Relaxed structures: Pm-3m KZnF3(100) on Pmna PdP2O6(210)

4 cells of KZnF3(100) on 1 of PdP2O6(210), with [010] along [001]; the film is strained by +2.8% and −4.7% in the plane and +1.1% along its normal. The learned potential PET-MAD placed the film on the substrate, for up to three pairs of terminations. DFT then relaxed up to 6 Å on each side of the interface, with the rest of the substrate held and the rest of the film rigid, and the same atoms of each slab alone.

The interface (60 F, 20 K, 60 O, 20 P, 10 Pd and 20 Zn atoms), relaxed in r2SCAN+rVV10:
190
Lattice="4.148 0 0 0 15.3867 0 0 0 51.84" pbc="T T F"
O 3.645 0.174 6.776
O 2.579 7.865 6.779
P 0.17 0.472 8.03
O 1.21 1.699 7.951
P 1.909 8.164 8.035
O 0.873 9.397 7.956
O 2.873 3.456 8.549
Pd 1.98 5.273 8.627
O 3.355 11.147 8.565
Pd 0.106 12.961 8.634
O 0.948 14.748 8.75
O 1.133 7.055 8.759
P 2.225 2.192 9.065
P 4.006 9.881 9.073
O 3.31 1.06 9.173
O 2.922 8.748 9.175
O 1.461 2.266 10.365
O 2.866 5.66 10.408
O 0.624 9.95 10.372
O 3.357 13.361 10.405
P 2.071 5.676 11.683
O 1.04 6.885 11.677
P 0.002 13.37 11.682
O 1.033 14.577 11.677
O 1.304 4.465 12.111
O 0.77 12.159 12.104
Pd 2.12 2.647 12.207
Pd 4.107 10.338 12.208
O 2.841 0.791 12.388
O 3.381 8.484 12.388
O 3.111 6.07 12.825
P 0 7.276 12.819
O 3.111 13.763 12.825
P 2.074 14.969 12.819
O 2.841 3.107 14.034
O 3.381 10.8 14.034
O 0.767 7.267 14.102
O 1.307 14.96 14.102
P 2.074 3.097 15.316
O 1.037 4.303 15.311
P 0 10.791 15.316
O 1.037 11.997 15.311
O 1.307 1.889 15.747
O 0.767 9.583 15.747
Pd 2.074 0.05 15.884
Pd 0 7.743 15.884
O 3.381 5.903 16.021
O 2.841 13.596 16.021
O 3.111 3.489 16.457
P 0 4.695 16.452
O 3.111 11.182 16.457
P 2.074 12.389 16.452
O 2.841 0.526 17.666
O 0.767 4.686 17.734
O 3.381 8.219 17.666
O 1.307 12.379 17.734
P 2.074 0.516 18.949
O 1.037 1.723 18.943
P 0 8.21 18.949
O 1.037 9.416 18.943
O 0.749 6.994 19.402
O 1.324 14.688 19.402
O 3.329 3.316 19.526
Pd 4.135 5.136 19.51
O 2.893 11.01 19.525
Pd 2.083 12.828 19.511
P 4.113 2.151 20.049
P 2.109 9.846 20.05
O 3.108 0.917 20.099
O 3.114 8.611 20.099
O 0.691 2.271 21.346
O 3.401 5.45 21.347
O 1.383 9.967 21.346
O 2.807 13.139 21.354
O 1.033 6.792 22.502
O 1.026 14.484 22.504
P 0.014 5.575 22.629
P 2.045 13.267 22.635
O 0.816 4.446 23.215
O 1.245 12.139 23.224
O 3.465 0.766 23.261
Pd 0.251 2.526 23.276
O 2.741 8.457 23.268
Pd 1.807 10.217 23.281
O 3.103 6.04 23.731
P 2.023 7.213 23.691
O 3.103 13.737 23.736
P 0.034 14.91 23.691
O 1.225 7.199 24.932
O 0.833 14.904 24.931
F 0.435 2.512 25.291
F 1.603 10.193 25.295
Zn 0.814 3.675 26.75
Zn 1.079 7.452 26.8
Zn 1.228 11.364 26.75
Zn 0.965 15.141 26.802
F 3.008 0.024 26.958
F 2.844 3.576 26.955
F 3.188 7.724 26.956
F 3.345 11.267 26.954
F 0.896 5.538 27.154
F 1.145 13.227 27.151
F 0.93 0.067 28.753
F 0.856 3.375 28.766
K 3.017 5.566 28.771
F 1.115 7.762 28.753
F 1.185 11.068 28.767
K 3.173 13.258 28.771
K 2.984 1.749 28.904
K 3.208 9.443 28.906
F 0.992 5.577 30.65
F 1.05 13.27 30.651
Zn 0.965 3.646 30.793
F 3.045 3.685 30.832
Zn 1.041 7.501 30.799
F 3.112 7.471 30.819
Zn 1.077 11.34 30.794
F 3.146 11.378 30.833
Zn 1.002 15.194 30.8
F 3.079 15.164 30.819
F 1.002 1.725 30.947
F 1.04 9.418 30.947
K 3.095 1.727 32.833
F 1.021 3.651 32.833
K 3.095 5.574 32.833
F 1.021 7.497 32.833
K 3.095 9.421 32.833
F 1.021 11.344 32.833
K 3.095 13.267 32.833
F 1.021 15.191 32.833
F 1.021 1.727 34.873
Zn 1.021 3.651 34.873
F 3.095 3.651 34.873
F 1.021 5.574 34.873
Zn 1.021 7.497 34.873
F 3.095 7.497 34.873
F 1.021 9.421 34.873
Zn 1.021 11.344 34.873
F 3.095 11.344 34.873
F 1.021 13.267 34.873
Zn 1.021 15.191 34.873
F 3.095 15.191 34.873
K 3.095 1.727 36.913
F 1.021 3.651 36.913
K 3.095 5.574 36.913
F 1.021 7.497 36.913
K 3.095 9.421 36.913
F 1.021 11.344 36.913
K 3.095 13.267 36.913
F 1.021 15.191 36.913
F 1.021 1.727 38.953
Zn 1.021 3.651 38.953
F 3.095 3.651 38.953
F 1.021 5.574 38.953
Zn 1.021 7.497 38.953
F 3.095 7.497 38.953
F 1.021 9.421 38.953
Zn 1.021 11.344 38.953
F 3.095 11.344 38.953
F 1.021 13.267 38.953
Zn 1.021 15.191 38.953
F 3.095 15.191 38.953
K 3.094 1.724 40.957
F 1.02 3.65 40.987
K 3.094 5.57 40.957
F 1.02 7.497 40.987
K 3.094 9.417 40.957
F 1.02 11.343 40.987
K 3.094 13.264 40.957
F 1.02 15.19 40.987
F 1.013 1.727 42.985
F 3.092 3.65 42.997
Zn 1.017 3.651 43.039
F 1.013 5.574 42.985
Zn 1.017 7.497 43.039
F 3.092 7.496 42.997
F 1.013 9.421 42.985
Zn 1.017 11.344 43.039
F 3.092 11.343 42.997
F 1.013 13.267 42.985
Zn 1.017 15.191 43.039
F 3.092 15.19 42.997
K 3.093 1.727 44.895
K 3.093 5.574 44.895
K 3.093 9.42 44.895
K 3.093 13.267 44.895
F 1.017 3.65 45.048
F 1.017 7.497 45.048
F 1.017 11.344 45.048
F 1.017 15.19 45.048

The strained slab of Pm-3m KZnF3(100) alone (60 F, 20 K and 20 Zn atoms), relaxed in r2SCAN+rVV10:
100
Lattice="4.148 0 0 0 15.3867 0 0 0 32" pbc="T T F"
F 1.018 5.577 6.742
F 1.02 13.271 6.741
F 1.02 1.731 6.752
F 1.018 9.424 6.751
Zn 1.02 3.655 6.978
F 3.094 3.655 7.004
Zn 1.02 7.5 6.978
F 3.093 7.501 7.004
Zn 1.02 11.348 6.978
F 3.094 11.348 7.005
Zn 1.021 15.193 6.978
F 3.094 15.194 7.004
K 3.096 1.731 8.918
K 3.096 5.577 8.921
K 3.095 9.425 8.919
K 3.096 13.27 8.922
F 1.02 3.657 8.967
F 1.02 7.497 8.968
F 1.021 11.35 8.967
F 1.021 15.189 8.968
F 1.02 1.729 10.982
Zn 1.022 3.652 11.005
F 3.095 3.652 10.997
F 1.02 5.576 10.988
Zn 1.022 7.499 11.005
F 3.095 7.5 10.997
F 1.021 9.423 10.983
Zn 1.022 11.346 11.005
F 3.096 11.346 10.997
F 1.021 13.269 10.988
Zn 1.022 15.192 11.005
F 3.096 15.193 10.997
K 3.098 1.728 13.028
F 1.024 3.652 13.028
K 3.098 5.575 13.028
F 1.024 7.498 13.028
K 3.098 9.422 13.028
F 1.024 11.345 13.028
K 3.098 13.268 13.028
F 1.024 15.192 13.028
F 1.024 1.728 15.068
Zn 1.024 3.652 15.068
F 3.098 3.652 15.068
F 1.024 5.575 15.068
Zn 1.024 7.498 15.068
F 3.098 7.498 15.068
F 1.024 9.422 15.068
Zn 1.024 11.345 15.068
F 3.098 11.345 15.068
F 1.024 13.268 15.068
Zn 1.024 15.192 15.068
F 3.098 15.192 15.068
K 3.098 1.728 17.108
F 1.024 3.652 17.108
K 3.098 5.575 17.108
F 1.024 7.498 17.108
K 3.098 9.422 17.108
F 1.024 11.345 17.108
K 3.098 13.268 17.108
F 1.024 15.192 17.108
F 1.024 1.728 19.148
Zn 1.024 3.652 19.148
F 3.098 3.652 19.148
F 1.024 5.575 19.148
Zn 1.024 7.498 19.148
F 3.098 7.498 19.148
F 1.024 9.422 19.148
Zn 1.024 11.345 19.148
F 3.098 11.345 19.148
F 1.024 13.268 19.148
Zn 1.024 15.192 19.148
F 3.098 15.192 19.148
K 3.096 1.725 21.152
F 1.023 3.651 21.182
K 3.096 5.571 21.152
F 1.023 7.498 21.182
K 3.096 9.418 21.152
F 1.023 11.344 21.182
K 3.096 13.265 21.152
F 1.023 15.191 21.182
F 1.016 1.728 23.18
Zn 1.02 3.652 23.234
F 3.095 3.651 23.192
F 1.016 5.575 23.18
Zn 1.02 7.498 23.234
F 3.095 7.497 23.192
F 1.016 9.422 23.18
Zn 1.02 11.345 23.234
F 3.095 11.344 23.192
F 1.016 13.268 23.18
Zn 1.02 15.192 23.234
F 3.095 15.191 23.192
K 3.095 1.728 25.09
K 3.095 5.575 25.09
K 3.095 9.421 25.09
K 3.095 13.268 25.09
F 1.019 3.651 25.243
F 1.019 7.498 25.243
F 1.019 11.345 25.243
F 1.019 15.191 25.243

The interface (60 F, 20 K, 60 O, 20 P, 10 Pd and 20 Zn atoms), relaxed in r2SCAN+rVV10:
190
Lattice="4.148 0 0 0 15.3867 0 0 0 51.84" pbc="T T F"
O 3.645 0.174 6.557
O 2.579 7.865 6.56
O 1.21 1.699 7.732
O 0.873 9.397 7.737
P 0.17 0.472 7.811
P 1.909 8.164 7.816
O 2.873 3.456 8.33
O 3.355 11.147 8.347
Pd 1.98 5.273 8.408
Pd 0.106 12.961 8.415
O 1.133 7.055 8.54
O 0.948 14.748 8.531
P 2.225 2.192 8.847
P 4.006 9.881 8.854
O 3.31 1.06 8.954
O 2.922 8.748 8.956
O 1.461 2.266 10.146
O 2.866 5.66 10.189
O 0.624 9.95 10.153
O 3.357 13.361 10.186
P 2.071 5.676 11.464
O 1.04 6.885 11.458
P 0.002 13.37 11.464
O 1.033 14.577 11.459
O 1.304 4.465 11.893
O 0.77 12.159 11.886
Pd 2.12 2.647 11.988
Pd 4.107 10.338 11.99
O 2.841 0.791 12.17
O 3.381 8.484 12.17
O 3.111 6.07 12.606
P 0 7.276 12.6
O 3.111 13.763 12.606
P 2.074 14.969 12.6
O 2.841 3.107 13.815
O 3.381 10.8 13.815
O 0.767 7.267 13.883
O 1.307 14.96 13.883
P 2.074 3.097 15.098
O 1.037 4.303 15.092
P 0 10.791 15.098
O 1.037 11.997 15.092
O 1.307 1.889 15.528
O 0.767 9.583 15.528
Pd 2.074 0.05 15.665
Pd 0 7.743 15.665
O 3.381 5.903 15.802
O 2.841 13.596 15.802
O 3.111 3.489 16.239
P 0 4.695 16.233
O 3.111 11.182 16.239
P 2.074 12.389 16.233
O 2.841 0.526 17.448
O 3.381 8.219 17.448
O 0.767 4.686 17.515
O 1.307 12.379 17.515
P 2.074 0.516 18.73
O 1.037 1.723 18.724
P 0 8.21 18.73
O 1.037 9.416 18.724
O 0.769 7.003 19.17
O 1.306 14.696 19.171
Pd 0.023 5.151 19.313
Pd 2.053 12.844 19.313
O 3.374 3.324 19.427
O 2.848 11.017 19.425
O 3.112 0.907 19.882
P 4.143 2.118 19.864
O 3.11 8.6 19.882
P 2.079 9.812 19.864
O 0.779 2.138 21.149
O 3.456 5.549 21.132
O 2.773 13.243 21.13
O 1.296 9.832 21.15
O 1.148 6.786 22.312
O 0.934 14.48 22.311
P 0.075 5.632 22.419
P 2.006 13.326 22.418
Pd 4.107 2.568 22.935
Pd 2.122 10.262 22.935
O 3.311 0.762 22.965
O 0.77 4.399 22.953
O 2.917 8.456 22.966
O 1.311 12.094 22.952
O 3.195 6.076 23.545
P 2.128 7.277 23.516
O 3.035 13.77 23.543
P 4.103 14.971 23.515
O 1.376 7.371 24.761
O 0.707 15.065 24.76
F 3.17 3.192 26.691
F 3.066 10.885 26.692
K 1.106 5.232 26.797
K 0.981 12.925 26.797
K 1.056 1.216 26.909
F 3.215 7.005 26.882
K 1.031 8.909 26.91
F 3.019 14.698 26.881
Zn 3.143 3.198 28.705
Zn 3.094 10.892 28.705
F 3.119 1.285 28.846
F 1.067 3.206 28.759
Zn 3.151 7.035 28.822
F 3.117 8.979 28.847
F 1.022 10.9 28.759
Zn 3.085 14.729 28.822
F 3.137 5.1 28.875
F 1.078 7.039 28.889
F 3.1 12.793 28.876
F 1.01 14.732 28.889
K 1.042 1.292 30.822
F 3.13 3.183 30.816
K 1.059 5.091 30.817
F 3.137 7.046 30.84
K 1.047 8.985 30.822
F 3.107 10.876 30.816
K 1.03 12.785 30.817
F 3.1 14.74 30.84
F 3.118 1.268 32.845
F 1.044 3.191 32.845
Zn 3.118 3.191 32.845
F 3.118 5.115 32.845
F 1.044 7.038 32.845
Zn 3.118 7.038 32.845
F 3.118 8.961 32.845
F 1.044 10.885 32.845
Zn 3.118 10.885 32.845
F 3.118 12.808 32.845
F 1.044 14.731 32.845
Zn 3.118 14.731 32.845
K 1.044 1.268 34.885
F 3.118 3.191 34.885
K 1.044 5.115 34.885
F 3.118 7.038 34.885
K 1.044 8.961 34.885
F 3.118 10.885 34.885
K 1.044 12.808 34.885
F 3.118 14.731 34.885
F 3.118 1.268 36.925
F 1.044 3.191 36.925
Zn 3.118 3.191 36.925
F 3.118 5.115 36.925
F 1.044 7.038 36.925
Zn 3.118 7.038 36.925
F 3.118 8.961 36.925
F 1.044 10.885 36.925
Zn 3.118 10.885 36.925
F 3.118 12.808 36.925
F 1.044 14.731 36.925
Zn 3.118 14.731 36.925
K 1.044 1.268 38.965
F 3.118 3.191 38.965
K 1.044 5.115 38.965
F 3.118 7.038 38.965
K 1.044 8.961 38.965
F 3.118 10.885 38.965
K 1.044 12.808 38.965
F 3.118 14.731 38.965
F 3.118 1.27 40.999
F 1.043 3.192 40.995
Zn 3.115 3.193 40.992
F 3.118 5.116 40.999
F 1.043 7.039 40.995
Zn 3.115 7.04 40.992
F 3.118 8.963 40.999
F 1.043 10.885 40.995
Zn 3.115 10.887 40.992
F 3.118 12.81 40.999
F 1.043 14.732 40.995
Zn 3.115 14.733 40.992
F 3.115 3.191 43.026
F 3.115 7.038 43.026
F 3.115 10.884 43.026
F 3.115 14.731 43.026
K 1.04 1.267 43.076
K 1.04 5.114 43.076
K 1.04 8.961 43.076
K 1.04 12.807 43.076
F 1.039 3.192 44.994
Zn 3.113 3.194 45.023
F 1.039 7.039 44.994
Zn 3.113 7.041 45.023
F 1.039 10.886 44.994
Zn 3.113 10.888 45.023
F 1.039 14.732 44.994
Zn 3.113 14.734 45.023
F 3.112 1.27 45.229
F 3.112 5.117 45.229
F 3.112 8.963 45.229
F 3.112 12.81 45.229

The strained slab of Pm-3m KZnF3(100) alone (60 F, 20 K and 20 Zn atoms), relaxed in r2SCAN+rVV10:
100
Lattice="4.148 0 0 0 15.3867 0 0 0 32" pbc="T T F"
F 3.119 3.181 6.762
F 3.119 7.027 6.762
F 3.119 10.874 6.762
F 3.119 14.721 6.762
K 1.045 1.257 6.914
K 1.045 5.104 6.914
K 1.045 8.95 6.914
K 1.045 12.797 6.914
F 3.119 1.258 8.821
F 1.046 3.18 8.809
Zn 3.119 3.181 8.771
F 3.119 5.104 8.821
F 1.046 7.027 8.809
Zn 3.119 7.028 8.771
F 3.119 8.951 8.821
F 1.046 10.873 8.809
Zn 3.119 10.875 8.771
F 3.119 12.798 8.821
F 1.046 14.72 8.809
Zn 3.119 14.721 8.771
F 3.121 3.18 10.821
F 3.121 7.027 10.821
F 3.121 10.873 10.821
F 3.121 14.72 10.821
K 1.048 1.256 10.851
K 1.048 5.103 10.851
K 1.048 8.95 10.851
K 1.048 12.796 10.851
F 3.122 1.258 12.854
F 1.048 3.181 12.854
Zn 3.122 3.181 12.854
F 3.122 5.104 12.854
F 1.048 7.028 12.854
Zn 3.122 7.028 12.854
F 3.122 8.951 12.854
F 1.048 10.875 12.854
Zn 3.122 10.875 12.854
F 3.122 12.798 12.854
F 1.048 14.721 12.854
Zn 3.122 14.721 12.854
K 1.048 1.258 14.894
F 3.122 3.181 14.894
K 1.048 5.104 14.894
F 3.122 7.028 14.894
K 1.048 8.951 14.894
F 3.122 10.875 14.894
K 1.048 12.798 14.894
F 3.122 14.721 14.894
F 3.122 1.258 16.934
F 1.048 3.181 16.934
Zn 3.122 3.181 16.934
F 3.122 5.104 16.934
F 1.048 7.028 16.934
Zn 3.122 7.028 16.934
F 3.122 8.951 16.934
F 1.048 10.875 16.934
Zn 3.122 10.875 16.934
F 3.122 12.798 16.934
F 1.048 14.721 16.934
Zn 3.122 14.721 16.934
K 1.048 1.258 18.974
F 3.122 3.181 18.974
K 1.048 5.104 18.974
F 3.122 7.028 18.974
K 1.048 8.951 18.974
F 3.122 10.875 18.974
K 1.048 12.798 18.974
F 3.122 14.721 18.974
F 3.121 1.26 21.008
F 1.046 3.182 21.004
Zn 3.119 3.183 21.001
F 3.121 5.106 21.008
F 1.046 7.028 21.004
Zn 3.119 7.03 21.001
F 3.121 8.953 21.008
F 1.046 10.875 21.004
Zn 3.119 10.877 21.001
F 3.121 12.8 21.008
F 1.046 14.722 21.004
Zn 3.119 14.723 21.001
F 3.119 3.181 23.035
F 3.119 7.028 23.035
F 3.119 10.874 23.035
F 3.119 14.721 23.035
K 1.043 1.257 23.085
K 1.043 5.104 23.085
K 1.043 8.951 23.085
K 1.043 12.797 23.085
F 1.043 3.182 25.003
Zn 3.117 3.184 25.032
F 1.043 7.029 25.003
Zn 3.117 7.031 25.032
F 1.043 10.876 25.003
Zn 3.117 10.877 25.032
F 1.043 14.722 25.003
Zn 3.117 14.724 25.032
F 3.116 1.26 25.238
F 3.116 5.106 25.238
F 3.116 8.953 25.238
F 3.116 12.8 25.238
